Relaxed structures: amorphous Sb13Ga8Te79

A learned potential made each cell by melting and quenching, and set its density. DFT then relaxed only the atoms.

A cell of the glass (Ga6Sb10Te62), relaxed in r2SCAN-D3:
78
Lattice="13.9519 0 0 0 13.9519 0 0 0 13.9519" pbc="T T T"
Ga 4.92 10.888 0.023
Te 9.869 8.073 0.245
Te 13.757 7.833 0.294
Te 10.482 12.291 0.604
Te 3.542 5.898 0.663
Te 4.398 2.412 0.945
Te 0.152 3.076 0.873
Te 6.944 12.213 0.931
Sb 7.031 3.586 1.243
Te 2.916 10.215 1.623
Te 10.328 3.983 1.664
Te 13.107 12.506 1.706
Sb 8.704 10.221 1.849
Te 6.585 7.957 2.025
Ga 1.605 4.825 2.088
Te 0.155 6.87 3.005
Te 2.007 13.567 3.021
Te 10.671 6.35 3.219
Te 7.135 1.699 3.442
Te 9.898 1.956 3.504
Sb 4.172 7.496 3.495
Te 13.909 1.582 3.772
Te 2.529 3.622 4.268
Te 5.071 4.977 4.417
Te 8.134 6.186 4.393
Te 11.333 9.924 4.402
Te 5.083 11.403 4.755
Te 8.67 10.283 4.873
Te 1.016 9.894 4.994
Te 12.178 3.722 5.203
Te 12.307 12.451 5.475
Sb 2.443 12.242 5.595
Te 0.529 5.403 5.739
Te 5.115 8.884 5.9
Te 10.015 13.736 6.261
Te 0.597 0.815 6.529
Te 4.574 1.245 6.609
Te 8.996 5.076 6.832
Te 12.378 7.391 6.785
Te 2.817 7 7.587
Sb 0.688 9.005 7.736
Te 12.786 2.666 7.8
Te 8.665 10.041 7.803
Te 6.862 0.426 7.919
Sb 6.086 11.604 8.064
Te 7.366 6.612 8.427
Ga 10.122 12.173 8.364
Te 12.701 11.629 8.452
Te 3.178 2.335 8.7
Te 2.971 11.889 8.732
Te 5.51 4.554 8.849
Te 11.537 6.188 9.237
Te 1.441 0.115 9.449
Te 9.558 2.875 9.504
Te 1.693 5.489 9.697
Te 4.942 8.834 10.299
Te 13.739 7.463 10.447
Te 9.182 13.135 10.662
Te 13.771 2.614 10.766
Te 6.848 11.32 10.78
Sb 7.078 2.798 10.93
Te 12.907 10.864 11.252
Te 2.419 9.131 11.426
Sb 4.487 5.484 11.54
Te 9.238 9 11.712
Ga 10.395 2.703 11.981
Ga 10.472 11.251 12.088
Te 4.268 12.683 12.089
Te 4.008 2.686 12.169
Te 12.256 0.905 12.295
Te 7.281 5.263 12.315
Te 11.094 5.225 12.474
Sb 13.9 5.061 12.837
Te 1.897 13.633 13.231
Te 5.814 8.501 13.264
Te 8.371 1.674 13.477
Sb 0.715 11.131 13.752
Ga 2.45 8.139 13.917

A cell of the glass (Ga6Sb10Te61), relaxed in r2SCAN-D3:
77
Lattice="13.8892 0 0 0 13.8892 0 0 0 13.8892" pbc="T T T"
Te 1.447 3.749 0.072
Te 0.476 7.616 0.144
Te 9.315 13.245 0.055
Te 4.352 10.625 0.527
Ga 12.272 6.097 0.718
Te 10.251 7.851 0.673
Te 6.956 9.53 0.674
Sb 12.902 2.4 0.961
Sb 12.476 9.713 1.336
Te 7.051 13.863 1.744
Te 8.34 5.054 1.88
Sb 2.776 7.443 1.894
Te 1.271 11.155 2.401
Te 10.458 11.745 2.575
Te 1.005 1.336 2.758
Te 5.71 3.83 2.81
Te 2.555 4.793 3.024
Te 12.652 5.005 3.028
Sb 7.545 11.378 3.159
Te 10.159 1.632 3.377
Te 5.87 7.863 3.486
Te 4.504 13.613 3.499
Ga 10.16 4.228 3.635
Sb 4.598 10.608 3.985
Te 13.697 13.114 3.979
Te 11.791 8.018 4.269
Te 8.324 8.713 4.524
Te 0.743 7.69 4.753
Te 11.222 10.619 5.125
Te 11.982 1.593 5.43
Te 6.379 3.007 5.351
Ga 5.922 0.392 5.573
Te 3.534 5.881 5.584
Te 8.199 12.812 5.709
Te 1.419 10.084 5.933
Te 9.76 5.176 6.068
Te 2.293 13.741 6.445
Ga 7.565 10.337 6.615
Te 13.171 5.54 6.742
Te 5.022 10.263 6.804
Te 1.843 4.32 7.081
Sb 10.136 2.705 7.334
Te 6.059 6.389 7.648
Te 4.649 0.34 7.9
Sb 0.234 0.781 8.196
Te 12.747 8.806 8.516
Ga 1.528 9.191 8.506
Te 8.994 9.417 8.577
Te 12.453 3.631 8.715
Sb 6.487 3.796 8.771
Te 13.289 11.94 9.125
Te 7.415 13.076 9.307
Te 2.564 7.081 9.576
Ga 6.985 7.973 9.555
Te 2.047 11.386 9.874
Te 10.187 12.57 9.934
Te 2.158 1.664 10.04
Te 8.961 4.555 9.961
Te 12.304 6.996 10.627
Te 5.417 9.813 10.588
Te 11.064 1.221 10.919
Te 4.825 4.446 10.963
Te 6.752 1.073 11.236
Te 1.074 3.95 11.217
Te 7.975 6.586 11.565
Sb 3.135 8.712 11.84
Sb 10.374 8.783 11.822
Te 8.047 11.188 12.538
Te 5.176 12.953 12.508
Te 11.604 4.475 12.641
Te 12.331 10.753 12.636
Te 13.047 0.368 12.779
Te 5.444 3.116 13.337
Te 4.247 6.647 13.511
Te 3.431 0.981 13.629
Te 9.173 3.413 13.685
Te 1.599 12.269 13.78

A cell of the glass (Ga7Sb11Te65), relaxed in r2SCAN-D3:
83
Lattice="14.228 0 0 0 14.228 0 0 0 14.228" pbc="T T T"
Te 13.486 5.203 0.148
Te 0.376 7.782 0.124
Te 13.573 12.398 0.08
Ga 7.529 6.826 0.362
Te 6.8 12.636 0.358
Te 2.793 0.311 0.554
Te 6.67 1.081 1.026
Te 3.951 9.082 1.137
Ga 10.447 8.363 1.319
Te 13.086 2.159 1.439
Sb 1.837 12.024 1.37
Te 7.993 9.052 1.593
Te 8.267 4.808 1.813
Te 11.067 0.414 1.921
Te 10.844 5.854 1.943
Te 4.917 4.305 2.204
Te 2.207 3.716 2.336
Te 12.052 9.832 2.879
Te 5.089 10.947 3.105
Te 9.925 11.575 3.762
Te 5.231 7.161 3.908
Te 1.399 12.881 4.115
Sb 1.797 6.66 4.179
Te 8.061 14.12 4.236
Te 1.292 9.398 4.274
Te 3.506 0.387 4.393
Te 13.331 5.769 4.396
Te 11.937 13.41 4.414
Te 10.064 3.417 4.643
Te 5.79 3.007 4.725
Te 14.035 1.524 5.193
Te 9.746 7.661 5.413
Sb 12.512 8.432 5.381
Sb 4.195 9.453 5.377
Sb 5.707 12.919 5.365
Te 5.336 5.378 6.11
Ga 11.963 2.575 6.249
Te 7.042 9.896 6.237
Te 1.496 3.558 6.333
Sb 8.204 1.771 6.423
Ga 10.082 5.331 6.511
Te 13.056 11.486 6.763
Te 2.464 6.471 6.999
Te 2.984 11.792 7.34
Te 12.579 4.891 7.486
Te 10.662 0.824 7.711
Te 3.439 2.207 7.682
Te 6.275 14.096 7.835
Te 0.706 8.426 8.168
Te 8.35 4.605 8.348
Te 6.862 8.326 8.474
Te 9.381 11.854 8.681
Te 3.202 9.523 8.868
Te 11.224 8.085 9.1
Sb 12.135 11.209 9.349
Ga 8.986 9.38 9.599
Te 3.038 13.358 9.736
Te 13.106 13.991 9.761
Sb 9.687 2.661 10.01
Te 12.218 3.963 10.143
Te 2.391 2.325 10.278
Te 5.418 4.937 10.328
Te 1.233 4.826 10.548
Te 6.663 0.969 10.787
Te 6.119 11.08 10.845
Ga 8.036 12.895 10.799
Te 3.394 6.653 10.864
Te 0.984 12.461 11.393
Te 0.365 8.116 11.497
Sb 11.843 7.028 11.683
Te 11.483 0.634 11.879
Te 8.646 6.547 12.182
Te 8.591 9.605 12.224
Sb 4.742 12.896 12.519
Te 9.476 3.671 12.838
Te 5.19 3.815 12.881
Te 3.085 10.484 12.94
Ga 7.341 2.227 13.016
Te 9.527 13.096 12.971
Te 11.331 9.432 13.197
Sb 0.26 0.814 13.547
Te 1.709 3.926 13.688
Te 4.901 6.565 14.211

A cell of the glass (Ga6Sb10Te62), relaxed in r2SCAN-D3:
78
Lattice="13.9519 0 0 0 13.9519 0 0 0 13.9519" pbc="T T T"
Te 6.019 7.651 0.343
Te 4.306 3.895 0.386
Sb 12.785 10.1 0.454
Sb 7.962 10.762 0.479
Sb 13.133 5.552 0.692
Te 11.137 1.723 0.765
Te 9.787 5.235 0.842
Ga 10.028 7.797 1.361
Te 10.292 11.843 1.876
Te 6.872 2.918 2.076
Te 3.019 9.758 2.209
Te 12.46 8.014 2.401
Te 13.211 13.76 2.525
Te 3.552 0.053 2.647
Te 6.072 12.327 2.649
Te 2.722 7.004 2.686
Te 0.558 11.041 2.868
Te 9.124 1.68 3.272
Te 1.242 1.868 3.268
Te 12.582 4.013 3.307
Te 8.596 8.9 3.304
Te 6.35 7.323 3.514
Ga 5.075 1.967 3.694
Te 3.333 3.976 3.903
Ga 7.654 13.679 4.207
Te 10.424 5.432 4.367
Sb 4.76 10.338 4.795
Te 11.737 0.26 4.922
Te 6.938 5.248 5.449
Te 9.535 12.319 5.524
Te 3.158 12.428 5.838
Te 2.81 8.392 5.897
Te 6.048 0.964 5.957
Sb 13.413 3.047 6.33
Sb 8.469 2.624 6.395
Ga 3.087 4.295 6.55
Te 0.775 5.65 6.473
Te 10.131 8.682 6.718
Te 13.768 10.424 6.651
Te 6.878 11.316 6.867
Te 10.937 4.524 6.978
Te 2.446 1.845 7.085
Te 5.202 5.395 7.642
Te 7.522 8.75 7.639
Te 13.514 13.081 7.628
Te 9.601 0.301 7.756
Te 3.599 8.929 8.463
Sb 3.833 11.836 8.509
Te 7.353 3.268 9.048
Te 11.232 7.973 9.133
Te 13.868 9.19 9.072
Te 13.067 2.789 9.222
Sb 0.07 5.57 9.35
Te 1.335 12.597 9.703
Sb 2.087 2.008 9.936
Te 9.99 11.497 9.936
Te 2.646 4.912 10.301
Sb 7.846 13.237 10.313
Te 4.864 1.123 10.414
Te 9.295 1.806 10.442
Te 8.409 6.578 10.81
Te 10.597 4.905 11.111
Te 5.288 8.165 11.618
Te 12.046 12.579 11.581
Te 5.821 10.825 11.769
Te 12.602 6.876 12.028
Te 6.036 4.161 12.208
Te 3.109 11.782 12.715
Te 0.9 8.929 12.803
Te 12.915 2.963 12.875
Te 4.353 0.316 13.046
Te 10.004 9.179 13.048
Te 7.991 13.45 13.188
Te 1.648 1.836 13.301
Ga 7.715 5.917 13.279
Te 0.503 13.277 13.48
Ga 10.584 13.315 13.631
Te 2.388 6.042 13.93

A cell of the glass (Ga6Sb10Te61), relaxed in r2SCAN-D3:
77
Lattice="13.8892 0 0 0 13.8892 0 0 0 13.8892" pbc="T T T"
Te 12.771 4.427 0.319
Te 4.231 3.841 0.47
Te 3.283 9.543 0.492
Sb 13.185 7.974 0.559
Te 2.499 13.829 0.553
Sb 4.875 11.982 1.433
Te 10.073 0.015 1.704
Te 7.263 10.254 1.672
Te 6.604 6.73 1.756
Te 10.461 8.312 1.852
Ga 3.886 1.66 1.988
Te 0.322 2.685 2.026
Te 2.421 5.742 1.999
Ga 4.183 7.726 2.134
Te 6.339 0.686 2.293
Te 10.21 3.833 2.478
Te 1.121 10.43 2.884
Te 6.097 4.506 3.408
Te 10.971 12.008 3.558
Sb 10.506 6.359 3.923
Te 13.855 12.921 3.855
Te 12.321 2.751 4.076
Te 2.592 2.182 4.19
Te 8.052 11.025 4.176
Te 3.961 11.923 4.337
Sb 3.464 5.16 4.609
Te 0.24 6.395 4.645
Te 4.25 8.204 4.729
Ga 1.621 8.655 4.822
Te 7.885 7.046 4.916
Sb 6.285 13.318 5.039
Te 9.907 0.68 5.631
Te 11.234 9.174 5.643
Te 7.912 2.468 5.995
Te 0.579 13.577 6.427
Te 4.224 1.313 6.744
Te 11.226 4.258 6.799
Sb 8.673 8.873 6.996
Sb 12.93 7.163 7.146
Te 5.055 3.969 7.202
Te 0.925 9.373 7.274
Te 0.677 2.757 7.375
Te 11.97 11.468 7.406
Te 8.672 4.599 7.683
Te 9.6 12.75 7.841
Te 6.364 11.773 7.876
Te 3.651 11.272 8.1
Te 6.019 7.79 8.338
Sb 3.193 6.386 8.632
Te 12.159 2.378 8.744
Te 0.566 5.171 8.915
Te 5.954 0.47 9.036
Te 9.883 7.473 9.137
Te 5.983 3.336 10.135
Te 13.117 12.887 10.122
Te 2.791 1.108 10.239
Te 1.562 8.245 10.23
Te 9.416 1.593 10.481
Sb 7.395 6.678 10.467
Te 3.765 10.501 10.902
Te 4.219 5.349 11.118
Sb 12.094 10.201 11.135
Te 0.3 1.508 11.364
Te 9.535 11.326 11.405
Ga 10.91 13.526 11.536
Te 10.48 3.843 11.658
Te 11.757 7.236 12.076
Te 5.653 12.176 12.165
Ga 4.062 0.363 12.369
Te 1.016 4.267 12.468
Te 7.398 8.586 12.609
Te 6.087 2.091 12.844
Te 2.012 7.156 12.833
Ga 9.488 7.25 13.478
Te 8.582 4.759 13.603
Te 13.163 10.7 13.684
Te 12.117 0.336 13.813

A cell of the glass (Ga7Sb11Te65), relaxed in r2SCAN-D3:
83
Lattice="14.228 0 0 0 14.228 0 0 0 14.228" pbc="T T T"
Te 9.356 8.994 0.366
Te 10.667 11.461 0.406
Te 3.115 10.574 0.532
Sb 3.745 13.335 0.488
Ga 14.103 7.445 0.622
Te 13.964 13.154 0.78
Te 9.837 5.105 0.928
Te 2.411 7.17 1.425
Ga 5.515 10.244 1.451
Te 5.855 2.039 1.623
Te 13.395 3.271 1.588
Te 10.313 0.697 1.652
Sb 4.509 4.64 1.773
Te 6.165 12.79 2.112
Te 13.839 10.754 2.399
Te 12.46 7.768 2.619
Sb 13.085 0.744 2.807
Sb 8.305 2.907 3.098
Te 2.078 1.027 3.211
Te 5.98 8.431 3.166
Te 9.856 11.746 3.561
Te 2.521 3.827 3.725
Sb 13.328 5.576 4.248
Te 2.79 11.422 4.322
Te 2.234 7.035 4.427
Te 6.503 4.75 4.5
Te 10.52 4.804 4.608
Ga 3.923 9.042 4.646
Te 12.516 11.689 4.636
Te 5.126 12.783 4.785
Te 8.208 0.673 4.988
Te 9.552 7.81 5.197
Te 4.848 2.732 5.53
Te 11.432 1.156 5.649
Te 8.477 10.462 5.611
Te 1.712 0.6 5.97
Te 13.935 2.454 6.317
Te 12.877 7.15 6.549
Te 10.667 3.405 7.055
Te 6.951 1.748 7.18
Te 4.96 9.402 7.165
Sb 10.533 12.168 7.2
Te 0.763 10.803 7.34
Te 4.478 5.272 7.596
Te 8.393 7.144 7.614
Sb 1.223 7.37 7.579
Te 1.826 4.544 7.904
Ga 3.161 11.042 8.308
Te 4.481 13.322 8.386
Te 12.931 13.527 8.48
Te 11.397 9.835 8.6
Te 8.454 13.123 8.927
Te 2.288 0.455 9.273
Te 10.526 6.417 9.308
Sb 4.173 7.561 9.267
Te 6.882 4.299 9.457
Te 11.222 1.211 9.684
Te 7.559 10.728 9.842
Sb 13.62 11.135 9.941
Te 13.538 2.703 10.215
Te 14.198 7.365 10.171
Te 6.642 6.951 10.508
Te 9.45 4.006 10.621
Ga 9.892 10.12 10.798
Te 3.221 10.586 10.91
Te 1.536 13.263 11.649
Ga 1.465 8.845 11.764
Te 4.606 3.242 11.872
Sb 1.369 4.971 11.948
Te 10.096 7.767 11.896
Te 11.127 12.138 11.934
Te 5.248 13.351 12.321
Te 14.203 1.384 12.515
Te 8.56 1.554 12.509
Te 3.151 7.033 12.769
Te 13.235 5.531 13.299
Te 7.765 13.035 13.278
Te 13.884 9.652 13.439
Ga 6.641 2.986 13.491
Te 6.95 9.885 13.491
Te 7.351 5.468 13.949
Te 2.775 3.23 14.018
Sb 11.119 2.723 14.087
